Relaxed structures from a DFT study of Ga in place of Zn at the 180° domain wall on (11-20) in wurtzite ZnO

They can include metastable forms and reference structures, such as a clean host or a free molecule. Learned potentials proposed many of the starting structures, and made any amorphous part.

The defect with the wall at one place (GaO120Zn119, charge +1), relaxed in r2SCAN+rVV10:
240
Lattice="10.3901 0 0 0 11.1751 0 -0.0021 2.7935 24.3539" pbc="T T T"
O 2.759 3.075 0.85
Zn 4.788 3.089 0.865
O 7.958 3.074 0.852
Zn 9.986 3.088 0.862
O 0.163 4.935 0.851
Zn 2.192 4.921 0.866
O 5.358 4.935 0.853
Zn 7.387 4.92 0.868
O 2.76 8.662 0.852
Zn 4.789 8.676 0.866
O 7.957 8.662 0.854
Zn 9.986 8.675 0.866
O 0.164 10.522 0.852
Zn 2.193 10.509 0.865
O 5.358 10.522 0.853
Zn 7.387 10.507 0.867
O 2.78 0.281 2.46
Zn 4.752 0.281 2.456
O 7.976 0.281 2.461
O 0.183 2.14 2.458
Zn 2.155 2.14 2.454
O 5.378 2.141 2.459
Zn 7.35 2.14 2.455
O 2.78 5.868 2.461
Zn 4.752 5.868 2.456
O 7.976 5.868 2.461
Zn 9.948 5.868 2.456
O 0.183 7.727 2.461
Zn 2.155 7.728 2.455
O 5.378 7.728 2.461
Zn 7.35 7.727 2.456
Zn 9.948 11.455 2.456
O 2.778 3.071 4.071
Zn 4.748 3.077 4.07
O 7.973 3.071 4.071
Zn 9.944 3.076 4.069
O 0.18 4.937 4.075
Zn 2.151 4.932 4.072
O 5.375 4.938 4.074
Zn 7.346 4.932 4.071
O 2.778 8.659 4.073
Zn 4.749 8.664 4.071
O 7.973 8.659 4.073
Zn 9.944 8.663 4.072
O 0.181 10.524 4.073
Zn 2.151 10.52 4.071
O 5.375 10.525 4.073
Zn 7.346 10.519 4.071
O 0.183 2.14 5.684
Zn 2.155 2.14 5.686
O 5.377 2.141 5.684
Zn 7.349 2.139 5.685
O 2.779 5.867 5.687
Zn 4.751 5.868 5.688
O 7.976 5.868 5.685
Zn 9.947 5.868 5.69
O 0.183 7.727 5.686
Zn 2.155 7.727 5.687
O 5.377 7.727 5.685
Zn 7.349 7.726 5.686
O 2.78 11.456 5.685
Zn 4.752 11.456 5.687
O 7.976 11.456 5.684
Zn 9.948 11.456 5.688
O 2.759 3.075 7.293
Zn 4.788 3.09 7.275
O 7.956 3.074 7.29
Zn 9.984 3.088 7.274
O 0.16 4.936 7.3
Zn 2.189 4.92 7.28
O 5.358 4.936 7.294
Zn 7.385 4.919 7.275
O 2.759 8.661 7.293
Zn 4.787 8.677 7.276
O 7.957 8.66 7.291
Zn 9.985 8.675 7.277
O 0.162 10.522 7.295
Zn 2.191 10.508 7.277
O 5.358 10.522 7.292
Zn 7.386 10.506 7.274
Zn 2.801 2.124 9.004
O 4.83 2.143 9.004
Zn 7.993 2.122 8.999
O 10.024 2.144 9.006
Zn 0.201 5.884 9.011
O 2.229 5.867 9.012
Zn 5.399 5.886 9.004
O 7.43 5.866 9.004
Zn 2.799 7.713 9.004
O 4.828 7.73 9.006
Zn 7.994 7.713 9.001
O 10.025 7.729 9.01
Zn 0.202 11.472 9.005
O 2.231 11.455 9.006
Zn 5.397 11.472 9.002
O 7.427 11.453 9.002
Zn 0.261 3.073 10.587
O 2.23 3.076 10.617
Zn 5.449 3.076 10.59
O 7.421 3.073 10.609
Zn 2.859 4.932 10.591
O 4.829 4.938 10.618
Zn 8.045 4.928 10.585
O 10.02 4.933 10.633
Zn 0.254 8.671 10.59
O 2.225 8.662 10.617
Zn 5.448 8.67 10.588
O 7.421 8.662 10.611
Zn 2.849 10.524 10.594
O 4.821 10.526 10.613
Zn 8.045 10.522 10.589
O 10.017 10.528 10.62
Zn 2.873 2.136 12.213
O 4.842 2.149 12.226
Zn 8.058 2.137 12.204
O 10.033 2.16 12.23
Zn 0.285 5.886 12.194
O 2.245 5.869 12.231
Zn 5.476 5.873 12.21
O 7.453 5.863 12.225
Zn 2.883 7.733 12.207
O 4.85 7.732 12.223
Zn 8.06 7.732 12.205
O 10.034 7.73 12.229
Zn 0.266 11.463 12.217
O 2.236 11.456 12.227
Zn 5.464 11.46 12.212
O 7.437 11.454 12.22
Zn 0.293 3.053 13.826
O 2.253 3.083 13.839
Zn 5.483 3.075 13.825
O 7.461 3.081 13.83
Zn 2.9 4.925 13.806
O 4.853 4.946 13.842
Zn 8.059 4.933 13.819
Zn 0.291 8.68 13.803
O 2.252 8.654 13.835
Zn 5.482 8.666 13.824
O 7.461 8.659 13.836
Zn 2.881 10.525 13.826
O 4.851 10.522 13.833
Zn 8.066 10.531 13.825
O 10.042 10.519 13.844
O 10.085 4.987 13.916
Zn 2.895 2.137 15.443
Zn 8.07 2.139 15.443
O 4.863 2.15 15.442
O 10.046 2.156 15.443
Ga 0.29 5.873 15.441
O 2.159 5.87 15.439
Zn 5.505 5.872 15.442
O 7.482 5.869 15.442
O 10.088 7.638 15.441
O 4.856 7.722 15.442
Zn 8.061 7.74 15.442
Zn 2.902 7.751 15.441
Zn 0.288 11.464 15.443
O 2.256 11.457 15.442
Zn 5.476 11.457 15.442
O 7.449 11.458 15.442
O 2.255 3.084 17.046
O 4.855 4.946 17.042
O 10.086 4.99 16.968
O 2.254 8.654 17.047
O 7.462 8.66 17.047
O 10.044 10.518 17.042
Zn 0.294 3.058 17.057
Zn 5.484 3.076 17.059
O 7.463 3.083 17.054
Zn 2.9 4.928 17.073
Zn 8.059 4.935 17.066
Zn 0.292 8.679 17.078
Zn 5.483 8.667 17.059
Zn 2.882 10.526 17.059
O 4.852 10.523 17.052
Zn 8.068 10.532 17.059
Zn 2.875 2.141 18.673
O 4.845 2.148 18.659
O 10.036 2.16 18.652
Zn 0.287 5.886 18.693
O 2.248 5.871 18.652
Zn 5.477 5.872 18.676
O 7.455 5.867 18.66
Zn 2.884 7.736 18.679
O 4.853 7.732 18.661
Zn 8.062 7.737 18.682
O 10.037 7.731 18.654
Zn 0.268 11.463 18.669
O 2.239 11.458 18.657
Zn 5.467 11.458 18.674
O 7.44 11.457 18.663
Zn 8.06 13.316 18.682
Zn 0.269 3.073 20.29
O 2.237 3.075 20.27
Zn 5.457 3.076 20.288
O 7.429 3.073 20.279
Zn 2.867 4.934 20.284
O 4.836 4.941 20.269
Zn 8.053 4.93 20.293
O 10.027 4.936 20.254
Zn 0.262 8.671 20.287
O 2.232 8.662 20.27
Zn 5.457 8.67 20.29
O 7.429 8.662 20.277
Zn 2.858 10.526 20.283
O 4.829 10.529 20.274
Zn 8.053 10.525 20.289
O 10.025 10.531 20.268
Zn 0.247 5.869 21.899
O 2.218 5.869 21.877
Zn 5.443 5.873 21.904
O 7.415 5.87 21.885
Zn 2.844 7.729 21.903
O 4.816 7.73 21.885
Zn 8.04 7.729 21.907
O 10.013 7.728 21.879
Zn 0.247 11.458 21.905
O 2.218 11.457 21.884
Zn 5.441 11.459 21.906
O 7.413 11.456 21.888
Zn 2.845 13.315 21.904
O 4.816 13.318 21.886
Zn 8.039 13.313 21.909
O 10.011 13.318 21.883
Zn 0.199 3.09 23.493
O 2.228 3.075 23.492
Zn 5.393 3.091 23.494
O 7.423 3.074 23.496
Zn 2.795 4.921 23.488
O 4.825 4.937 23.491
Zn 7.99 4.92 23.494
O 10.02 4.937 23.486
Zn 0.198 8.676 23.491
O 2.227 8.661 23.492
Zn 5.393 8.678 23.494
O 7.423 8.661 23.495
Zn 2.796 10.507 23.492
O 4.825 10.523 23.494
Zn 7.99 10.507 23.495
O 10.02 10.522 23.492

The defect with the wall at one place (GaO120Zn119, charge +1), relaxed in r2SCAN+rVV10:
240
Lattice="10.3901 0 0 0 11.1751 0 -0.0021 2.7935 24.3539" pbc="T T T"
O 2.794 3.073 0.862
Zn 4.824 3.09 0.862
O 7.989 3.075 0.866
Zn 10.018 3.09 0.864
O 0.196 4.936 0.866
Zn 2.227 4.917 0.859
O 5.39 4.936 0.864
Zn 7.419 4.919 0.864
O 2.791 8.662 0.863
Zn 4.822 8.679 0.863
O 7.991 8.662 0.872
Zn 10.02 8.676 0.869
O 0.195 10.522 0.871
Zn 2.226 10.508 0.86
O 5.393 10.523 0.866
Zn 7.423 10.508 0.864
Zn 4.777 0.288 2.449
Zn 2.18 2.142 2.449
Zn 9.964 5.866 2.448
Zn 2.181 7.722 2.444
Zn 9.971 0.29 2.451
O 0.207 2.147 2.479
O 5.404 2.144 2.473
Zn 7.375 2.143 2.455
O 2.804 5.867 2.468
Zn 4.776 5.869 2.451
O 7.995 5.87 2.477
O 0.206 7.726 2.491
O 5.396 7.731 2.476
Zn 7.366 7.726 2.452
O 2.804 11.457 2.469
O 8 11.456 2.476
O 2.792 3.073 4.08
Zn 4.765 3.077 4.073
O 7.994 3.074 4.087
Zn 9.963 3.082 4.078
Zn 2.171 4.931 4.065
O 5.387 4.942 4.085
Zn 7.357 4.931 4.074
O 0.196 4.953 4.09
O 2.778 8.658 4.083
Zn 4.755 8.667 4.07
O 7.985 8.662 4.091
Zn 9.946 8.682 4.051
O 0.197 10.525 4.089
Zn 2.17 10.527 4.064
O 5.38 10.526 4.083
Zn 7.348 10.527 4.068
O 0.192 2.136 5.703
Zn 2.168 2.15 5.685
O 5.383 2.141 5.693
Zn 7.353 2.143 5.686
O 2.772 5.876 5.69
Zn 4.751 5.868 5.685
O 7.981 5.876 5.699
Zn 9.942 5.851 5.686
Zn 2.177 7.728 5.678
O 5.381 7.739 5.701
Zn 7.336 7.72 5.668
O 7.982 11.446 5.696
O 2.773 11.452 5.696
Zn 4.752 11.46 5.684
Zn 9.943 11.472 5.667
O 0.149 7.784 5.774
O 2.786 3.076 7.302
Zn 4.759 3.075 7.303
O 7.979 3.075 7.303
Zn 9.948 3.082 7.302
O 0.189 4.949 7.302
Zn 2.165 4.932 7.302
O 5.372 4.944 7.303
Zn 7.341 4.93 7.303
O 2.754 8.662 7.302
Zn 4.731 8.665 7.302
O 8.076 8.662 7.302
Ga 9.944 8.665 7.302
O 0.148 10.43 7.303
Zn 2.175 10.533 7.303
O 5.379 10.516 7.303
Zn 7.334 10.545 7.303
O 0.148 7.78 8.828
O 0.19 2.136 8.902
O 5.382 2.141 8.913
Zn 7.352 2.144 8.919
Zn 2.167 2.15 8.919
Zn 9.941 5.848 8.917
O 2.772 5.876 8.915
Zn 4.751 5.869 8.92
O 7.98 5.876 8.906
Zn 2.176 7.728 8.925
O 5.379 7.74 8.904
Zn 7.335 7.72 8.936
O 7.981 11.447 8.909
O 2.772 11.453 8.909
Zn 4.751 11.46 8.92
Zn 9.942 11.472 8.939
O 2.791 3.075 10.525
Zn 4.764 3.076 10.535
O 7.991 3.076 10.519
Zn 9.962 3.079 10.529
Zn 2.171 4.934 10.543
O 5.386 4.942 10.521
Zn 7.356 4.934 10.534
O 0.195 4.952 10.515
O 2.774 8.66 10.521
Zn 4.753 8.666 10.537
O 7.983 8.665 10.514
O 0.194 10.523 10.516
Zn 2.169 10.53 10.543
O 5.377 10.526 10.523
Zn 7.346 10.529 10.54
Zn 9.944 8.678 10.552
O 0.2 2.149 12.129
Zn 2.173 2.144 12.15
O 5.397 2.148 12.136
Zn 7.368 2.145 12.144
O 2.797 5.867 12.14
Zn 4.769 5.87 12.148
O 7.989 5.869 12.132
O 0.199 7.729 12.116
O 5.39 7.735 12.132
Zn 7.359 7.728 12.146
O 2.797 11.456 12.139
O 7.993 11.455 12.132
Zn 9.963 11.465 12.147
Zn 9.958 5.866 12.15
Zn 2.173 7.725 12.154
Zn 4.769 11.464 12.15
O 2.808 3.076 13.75
O 8.003 3.077 13.746
O 0.21 4.936 13.745
O 5.405 4.937 13.748
O 2.805 8.665 13.747
O 8.003 8.664 13.74
O 0.208 10.522 13.741
O 5.405 10.524 13.747
Zn 4.78 3.078 13.766
Zn 9.974 3.076 13.764
Zn 2.182 4.934 13.77
Zn 7.375 4.935 13.765
Zn 4.778 8.667 13.765
Zn 9.974 8.663 13.758
Zn 2.18 10.524 13.769
Zn 7.376 10.524 13.764
O 0.196 7.73 15.347
O 0.196 2.14 15.352
Zn 2.225 2.128 15.356
O 5.391 2.142 15.355
Zn 7.42 2.129 15.353
O 2.793 5.871 15.357
Zn 4.823 5.885 15.355
O 7.989 5.872 15.353
Zn 10.017 5.884 15.354
Zn 2.226 7.716 15.355
O 5.392 7.73 15.352
Zn 7.421 7.717 15.35
O 2.793 11.457 15.357
Zn 4.823 11.472 15.355
O 7.988 11.458 15.353
Zn 10.017 11.47 15.352
Zn 0.228 3.088 17.08
O 2.256 3.077 17.069
Zn 5.425 3.089 17.081
O 7.454 3.077 17.067
Zn 2.828 4.922 17.082
O 4.856 4.934 17.068
Zn 8.021 4.923 17.079
O 10.05 4.934 17.067
Zn 0.228 8.676 17.077
O 2.256 8.664 17.068
Zn 5.426 8.677 17.079
O 7.455 8.665 17.065
Zn 2.828 10.509 17.082
O 4.856 10.522 17.068
Zn 8.022 10.511 17.08
O 10.051 10.522 17.066
Zn 2.862 2.141 18.671
Zn 8.057 2.142 18.67
Zn 0.265 5.869 18.671
O 2.236 5.87 18.675
Zn 5.46 5.87 18.671
O 7.432 5.87 18.674
Zn 2.863 7.729 18.669
O 4.834 7.729 18.673
Zn 8.058 7.729 18.669
O 10.03 7.728 18.672
Zn 0.265 11.456 18.671
O 2.236 11.457 18.676
Zn 5.46 11.457 18.671
O 7.432 11.457 18.675
O 4.834 13.316 18.675
O 10.029 13.315 18.675
Zn 0.268 3.076 20.286
O 2.239 3.072 20.287
Zn 5.463 3.077 20.286
O 7.434 3.072 20.287
Zn 2.866 4.933 20.285
O 4.837 4.938 20.287
Zn 8.061 4.933 20.285
O 10.031 4.937 20.287
Zn 0.268 8.664 20.284
O 2.239 8.66 20.286
Zn 5.463 8.665 20.284
O 7.434 8.66 20.286
Zn 2.866 10.52 20.285
O 4.837 10.525 20.288
Zn 8.061 10.521 20.286
O 10.032 10.525 20.289
Zn 0.265 5.868 21.902
O 2.237 5.869 21.898
Zn 5.461 5.869 21.9
O 7.433 5.87 21.899
Zn 2.864 7.727 21.898
O 4.835 7.728 21.898
Zn 8.058 7.729 21.901
O 10.03 7.727 21.898
Zn 0.266 11.455 21.903
O 2.237 11.457 21.899
Zn 5.462 11.456 21.901
O 7.434 11.456 21.902
Zn 2.864 13.315 21.9
O 4.835 13.315 21.899
Zn 8.058 13.316 21.9
O 10.03 13.314 21.9
Zn 0.229 3.087 23.492
O 2.256 3.074 23.505
Zn 5.428 3.089 23.49
O 7.456 3.075 23.507
Zn 2.83 4.919 23.488
O 4.858 4.934 23.505
Zn 8.023 4.922 23.491
O 10.052 4.934 23.508
Zn 0.231 8.675 23.489
O 2.258 8.662 23.504
Zn 5.427 8.676 23.489
O 7.455 8.663 23.508
Zn 2.829 10.507 23.488
O 4.857 10.522 23.507
Zn 8.025 10.509 23.494
O 10.054 10.522 23.513

The defect with the wall at one place (GaO120Zn119, charge +1), relaxed in r2SCAN+rVV10:
240
Lattice="10.3901 0 0 0 11.1751 0 -0.0021 2.7935 24.3539" pbc="T T T"
O 2.778 3.075 0.857
Zn 4.807 3.086 0.863
O 7.974 3.075 0.856
Zn 10.003 3.084 0.864
O 0.181 4.931 0.856
Zn 2.21 4.921 0.863
O 5.375 4.932 0.856
Zn 7.404 4.92 0.862
O 2.778 8.662 0.856
Zn 4.807 8.674 0.861
O 7.974 8.662 0.855
Zn 10.003 8.673 0.861
O 0.181 10.519 0.857
Zn 2.21 10.508 0.864
O 5.376 10.52 0.857
Zn 7.405 10.508 0.862
Zn 7.367 7.726 2.45
O 0.2 2.137 2.466
Zn 2.172 2.139 2.453
O 5.395 2.139 2.463
Zn 7.367 2.139 2.451
O 2.797 5.868 2.464
Zn 4.769 5.867 2.452
O 7.993 5.868 2.462
Zn 9.965 5.866 2.453
O 0.2 7.725 2.462
Zn 2.172 7.727 2.452
O 5.395 7.726 2.462
O 2.797 11.455 2.466
Zn 4.769 11.455 2.453
O 7.993 11.455 2.463
Zn 9.965 11.453 2.455
O 2.791 3.069 4.078
Zn 4.762 3.076 4.066
O 7.989 3.069 4.074
Zn 9.959 3.074 4.07
O 0.195 4.934 4.077
Zn 2.166 4.931 4.069
O 5.389 4.936 4.076
Zn 7.36 4.929 4.064
O 2.792 8.658 4.077
Zn 4.763 8.664 4.065
O 7.988 8.658 4.073
Zn 9.958 8.663 4.065
O 0.196 10.524 4.082
Zn 2.167 10.519 4.069
O 5.389 10.524 4.078
Zn 7.359 10.518 4.065
O 0.194 2.139 5.695
Zn 2.167 2.141 5.687
O 5.387 2.139 5.686
Zn 7.358 2.138 5.679
O 2.789 5.866 5.69
Zn 4.761 5.868 5.683
O 7.988 5.866 5.683
Zn 9.959 5.868 5.683
O 0.197 7.727 5.686
Zn 2.169 7.726 5.685
O 5.387 7.727 5.685
Zn 7.358 7.722 5.676
O 2.788 11.455 5.694
Zn 4.761 11.456 5.685
O 7.989 11.455 5.684
Zn 9.959 11.456 5.687
O 2.771 3.076 7.297
Zn 4.8 3.094 7.27
O 7.96 3.073 7.29
Zn 9.985 3.096 7.273
O 0.165 4.94 7.303
Zn 2.195 4.921 7.279
O 5.367 4.938 7.293
Zn 7.393 4.921 7.269
O 2.769 8.661 7.298
Zn 4.798 8.676 7.272
O 7.964 8.655 7.288
Zn 9.988 8.671 7.267
O 0.163 10.52 7.31
Zn 2.197 10.503 7.276
O 5.371 10.523 7.296
Zn 7.396 10.5 7.263
Zn 2.824 2.126 9.001
O 4.851 2.142 9.003
Zn 7.989 2.129 8.995
O 10.022 2.146 9.014
Zn 0.204 5.894 9.009
O 2.231 5.869 9.011
Zn 5.407 5.886 9.003
O 7.439 5.864 9.001
Zn 2.815 7.708 9.005
O 4.842 7.734 9.006
Zn 7.994 7.709 8.995
O 10.029 7.748 9.014
O 7.459 11.445 9
Zn 0.214 11.492 8.987
O 2.232 11.459 9.013
Zn 5.419 11.473 8.999
Zn 0.269 3.096 10.573
O 2.231 3.065 10.612
Zn 5.458 3.082 10.592
O 7.436 3.071 10.614
Zn 2.859 4.935 10.595
O 4.829 4.934 10.608
Zn 8.046 4.939 10.595
O 10.021 4.931 10.62
Zn 0.271 8.65 10.596
O 2.232 8.67 10.614
Zn 5.46 8.665 10.594
O 7.438 8.668 10.607
Zn 2.876 10.511 10.573
O 4.83 10.533 10.615
Zn 8.038 10.516 10.588
O 10.064 10.577 10.694
O 4.839 2.136 12.216
Zn 8.042 2.149 12.217
O 10.07 2.053 12.216
Zn 2.885 2.162 12.218
Zn 0.272 5.881 12.218
O 2.24 5.867 12.216
Zn 5.46 5.872 12.217
O 7.432 5.867 12.216
Zn 2.878 7.721 12.218
O 4.845 7.739 12.216
Zn 8.055 7.723 12.217
O 10.029 7.747 12.216
Ga 0.275 11.464 12.218
O 2.143 11.456 12.215
Zn 5.486 11.461 12.216
O 7.464 11.453 12.214
O 10.071 10.579 13.743
O 2.24 3.066 13.823
Zn 5.47 3.079 13.833
O 7.449 3.071 13.822
Zn 2.869 4.938 13.832
O 4.839 4.935 13.825
Zn 8.054 4.944 13.832
O 10.03 4.931 13.815
Zn 0.279 8.647 13.83
O 2.241 8.67 13.82
Zn 5.47 8.662 13.832
O 7.449 8.669 13.828
Zn 2.886 10.514 13.848
O 4.841 10.533 13.816
Zn 8.043 10.521 13.838
Zn 0.278 3.092 13.851
O 4.845 2.144 15.435
O 10.029 2.143 15.43
Zn 0.26 5.875 15.442
O 2.231 5.87 15.432
Zn 5.458 5.87 15.447
O 7.432 5.868 15.438
Zn 2.866 7.728 15.446
O 4.837 7.735 15.433
O 10.028 7.747 15.427
O 2.24 11.458 15.427
Zn 5.468 11.459 15.449
O 7.447 11.453 15.434
Zn 2.876 2.148 15.452
Zn 8.054 2.149 15.456
Zn 8.052 7.727 15.455
Zn 0.279 11.474 15.468
O 2.231 3.075 17.046
O 4.827 4.939 17.049
O 10.023 4.942 17.042
O 2.235 8.663 17.044
O 4.834 10.527 17.044
O 10.025 10.521 17.03
Zn 0.26 3.082 17.063
Zn 5.454 3.079 17.065
O 7.427 3.076 17.052
Zn 2.855 4.94 17.058
Zn 8.05 4.939 17.064
Zn 0.265 8.657 17.065
Zn 5.454 8.661 17.062
O 7.427 8.661 17.053
Zn 2.864 10.523 17.061
Zn 8.05 10.52 17.068
Zn 2.852 2.144 18.673
O 4.824 2.143 18.663
Zn 8.047 2.144 18.677
O 10.02 2.141 18.657
Zn 0.254 5.867 18.673
O 2.225 5.869 18.662
Zn 5.448 5.868 18.674
O 7.421 5.868 18.666
Zn 2.853 7.73 18.673
O 4.824 7.731 18.663
Zn 8.046 7.729 18.678
O 10.019 7.731 18.661
Zn 0.254 11.454 18.669
O 2.226 11.455 18.656
Zn 5.451 11.457 18.674
O 7.424 11.456 18.663
Zn 0.252 3.073 20.282
O 2.223 3.073 20.276
Zn 5.447 3.075 20.284
O 7.418 3.073 20.279
Zn 2.849 4.935 20.282
O 4.82 4.936 20.278
Zn 8.044 4.934 20.285
O 10.016 4.935 20.275
Zn 0.253 8.661 20.284
O 2.224 8.662 20.276
Zn 5.447 8.663 20.284
O 7.418 8.661 20.279
Zn 2.849 10.523 20.28
O 4.821 10.525 20.275
Zn 8.045 10.522 20.285
O 10.017 10.524 20.27
Zn 0.248 5.866 21.9
O 2.219 5.869 21.889
Zn 5.442 5.868 21.901
O 7.414 5.869 21.89
Zn 2.845 7.728 21.9
O 4.816 7.727 21.889
Zn 8.04 7.728 21.902
O 10.012 7.726 21.889
Zn 0.248 11.454 21.898
O 2.219 11.457 21.887
Zn 5.442 11.455 21.9
O 7.414 11.457 21.889
Zn 2.845 13.316 21.901
O 4.817 13.314 21.89
Zn 8.04 13.316 21.902
O 10.012 13.313 21.888
Zn 0.21 3.084 23.49
O 2.239 3.075 23.497
Zn 5.404 3.087 23.491
O 7.433 3.076 23.497
Zn 2.807 4.921 23.49
O 4.836 4.932 23.497
Zn 8.003 4.921 23.49
O 10.032 4.931 23.497
Zn 0.21 8.672 23.491
O 2.239 8.663 23.496
Zn 5.404 8.674 23.49
O 7.433 8.663 23.497
Zn 2.807 10.509 23.489
O 4.835 10.52 23.495
Zn 8.002 10.508 23.489
O 10.032 10.519 23.494

The defect with the wall at one place (GaO120Zn119, charge +1), relaxed in r2SCAN+rVV10:
240
Lattice="10.3901 0 0 0 11.1751 0 -0.0021 2.7935 24.3539" pbc="T T T"
O 2.781 3.076 0.856
Zn 4.81 3.085 0.863
O 7.977 3.076 0.856
Zn 10.006 3.084 0.864
O 0.184 4.93 0.856
Zn 2.213 4.922 0.862
O 5.379 4.931 0.856
Zn 7.408 4.921 0.863
O 2.781 8.664 0.855
Zn 4.81 8.673 0.862
O 7.978 8.664 0.855
Zn 10.006 8.672 0.861
O 0.184 10.518 0.857
Zn 2.213 10.51 0.863
O 5.379 10.518 0.857
Zn 7.408 10.509 0.864
O 0.205 2.137 2.465
Zn 2.177 2.14 2.451
O 5.4 2.138 2.464
Zn 7.371 2.139 2.451
O 2.802 5.869 2.463
Zn 4.773 5.867 2.452
O 7.998 5.868 2.463
Zn 9.969 5.866 2.453
O 0.205 7.725 2.462
Zn 2.177 7.728 2.452
O 5.399 7.726 2.463
Zn 7.371 7.727 2.45
O 2.802 11.456 2.465
Zn 4.774 11.454 2.453
O 7.998 11.455 2.465
Zn 9.97 11.453 2.454
O 2.799 3.072 4.075
Zn 4.771 3.074 4.07
O 7.995 3.07 4.074
Zn 9.967 3.072 4.072
O 0.201 4.934 4.077
Zn 2.173 4.934 4.07
O 5.397 4.935 4.075
Zn 7.368 4.932 4.069
O 2.799 8.66 4.076
Zn 4.77 8.661 4.069
O 7.994 8.659 4.074
Zn 9.965 8.66 4.069
O 0.201 10.522 4.081
Zn 2.174 10.521 4.071
O 5.397 10.523 4.077
Zn 7.369 10.52 4.071
O 0.201 2.141 5.696
Zn 2.173 2.14 5.677
O 5.394 2.141 5.691
Zn 7.365 2.138 5.674
O 2.796 5.865 5.69
Zn 4.768 5.867 5.677
O 7.992 5.863 5.689
Zn 9.963 5.867 5.678
O 0.2 7.729 5.69
Zn 2.172 7.727 5.678
O 5.392 7.73 5.69
Zn 7.363 7.723 5.672
O 2.795 11.452 5.694
Zn 4.768 11.456 5.678
O 7.994 11.452 5.694
Zn 9.965 11.455 5.682
O 2.798 3.076 7.302
Zn 4.771 3.076 7.297
O 7.994 3.07 7.298
Zn 9.964 3.083 7.294
O 0.199 4.94 7.309
Zn 2.172 4.936 7.298
O 5.392 4.935 7.302
Zn 7.363 4.93 7.294
O 2.792 8.661 7.306
Zn 4.765 8.661 7.296
O 7.988 8.66 7.296
Zn 9.957 8.659 7.289
O 0.198 10.519 7.317
Zn 2.172 10.519 7.298
O 5.392 10.522 7.306
Zn 7.361 10.514 7.291
O 0.173 2.146 8.914
Zn 2.206 2.132 8.884
O 5.383 2.139 8.906
Zn 7.405 2.122 8.88
O 2.767 5.869 8.912
Zn 4.797 5.884 8.887
O 7.969 5.863 8.904
Zn 9.992 5.887 8.893
O 0.162 7.743 8.916
Zn 2.197 7.712 8.89
O 5.369 7.731 8.908
Zn 7.394 7.705 8.877
O 7.989 11.444 8.909
O 2.767 11.459 8.915
Zn 4.796 11.476 8.884
Zn 9.993 11.486 8.874
Zn 0.218 3.113 10.607
O 2.236 3.068 10.621
Zn 5.422 3.093 10.613
O 7.462 3.064 10.612
Zn 2.816 4.918 10.621
O 4.844 4.932 10.614
Zn 7.994 4.924 10.617
O 10.028 4.936 10.629
Zn 0.208 8.669 10.622
O 2.227 8.667 10.625
Zn 5.415 8.676 10.616
O 7.455 8.661 10.606
Zn 2.829 10.49 10.605
O 4.838 10.528 10.622
Zn 7.968 10.505 10.602
O 10.069 10.578 10.693
O 4.832 2.135 12.216
Zn 8.032 2.147 12.212
O 10.06 2.051 12.217
Zn 2.877 2.162 12.211
Zn 0.26 5.883 12.212
O 2.229 5.868 12.22
Zn 5.447 5.871 12.211
O 7.419 5.868 12.219
Zn 2.864 7.721 12.21
O 4.832 7.736 12.218
Zn 8.039 7.721 12.21
O 10.014 7.745 12.223
Ga 0.265 11.464 12.207
O 2.135 11.459 12.215
Zn 5.471 11.46 12.209
O 7.449 11.454 12.215
O 10.066 10.583 13.739
O 2.235 3.064 13.822
Zn 5.465 3.081 13.834
O 7.443 3.069 13.821
Zn 2.863 4.935 13.835
O 4.832 4.935 13.826
Zn 8.05 4.941 13.834
O 10.025 4.932 13.816
Zn 0.273 8.651 13.833
O 2.234 8.67 13.82
Zn 5.463 8.664 13.833
O 7.441 8.668 13.827
O 4.835 10.534 13.817
Zn 8.039 10.519 13.837
Zn 0.274 3.095 13.854
Zn 2.88 10.512 13.851
O 4.841 2.144 15.435
O 10.024 2.144 15.43
Zn 0.256 5.876 15.441
O 2.226 5.87 15.433
Zn 5.454 5.87 15.447
O 7.428 5.868 15.438
Zn 2.862 7.728 15.445
O 4.832 7.735 15.433
O 10.023 7.748 15.428
O 2.235 11.459 15.427
Zn 5.465 11.459 15.448
O 7.444 11.453 15.432
Zn 2.872 2.148 15.452
Zn 8.049 2.148 15.454
Zn 8.047 7.728 15.453
Zn 0.274 11.474 15.465
O 2.228 3.075 17.046
O 4.824 4.94 17.049
O 10.02 4.943 17.043
O 2.232 8.664 17.045
O 4.832 10.527 17.044
O 10.023 10.522 17.029
Zn 0.257 3.083 17.063
Zn 5.452 3.08 17.065
O 7.424 3.076 17.052
Zn 2.852 4.94 17.059
Zn 8.047 4.939 17.064
Zn 0.263 8.658 17.065
Zn 5.451 8.661 17.062
O 7.424 8.661 17.052
Zn 2.861 10.524 17.061
Zn 8.047 10.52 17.067
Zn 2.85 2.145 18.673
O 4.822 2.143 18.663
Zn 8.046 2.144 18.677
O 10.019 2.141 18.657
Zn 0.252 5.868 18.673
O 2.224 5.869 18.662
Zn 5.446 5.869 18.674
O 7.419 5.868 18.666
Zn 2.851 7.731 18.673
O 4.822 7.732 18.663
Zn 8.044 7.729 18.678
O 10.017 7.731 18.661
Zn 0.252 11.454 18.668
O 2.224 11.456 18.656
Zn 5.449 11.457 18.674
O 7.422 11.457 18.663
Zn 0.251 3.074 20.282
O 2.222 3.073 20.276
Zn 5.446 3.075 20.284
O 7.418 3.073 20.279
Zn 2.848 4.936 20.282
O 4.819 4.937 20.278
Zn 8.043 4.935 20.285
O 10.015 4.935 20.275
Zn 0.252 8.662 20.284
O 2.223 8.662 20.276
Zn 5.446 8.663 20.284
O 7.418 8.662 20.279
Zn 2.849 10.524 20.28
O 4.82 10.525 20.275
Zn 8.044 10.523 20.285
O 10.016 10.524 20.27
Zn 0.248 5.867 21.9
O 2.219 5.87 21.889
Zn 5.443 5.868 21.901
O 7.415 5.87 21.891
Zn 2.845 7.729 21.9
O 4.817 7.727 21.89
Zn 8.04 7.729 21.902
O 10.012 7.726 21.888
Zn 0.248 11.454 21.897
O 2.219 11.458 21.887
Zn 5.442 11.455 21.9
O 7.414 11.458 21.889
Zn 2.845 13.317 21.9
O 4.817 13.314 21.89
Zn 8.04 13.316 21.902
O 10.012 13.313 21.888
Zn 0.211 3.084 23.49
O 2.24 3.077 23.497
Zn 5.406 3.086 23.491
O 7.435 3.076 23.498
Zn 2.809 4.923 23.489
O 4.837 4.931 23.497
Zn 8.004 4.922 23.49
O 10.033 4.931 23.496
Zn 0.211 8.672 23.49
O 2.24 8.665 23.496
Zn 5.406 8.673 23.491
O 7.435 8.664 23.497
Zn 2.808 10.511 23.488
O 4.837 10.519 23.495
Zn 8.004 10.51 23.489
O 10.033 10.519 23.493
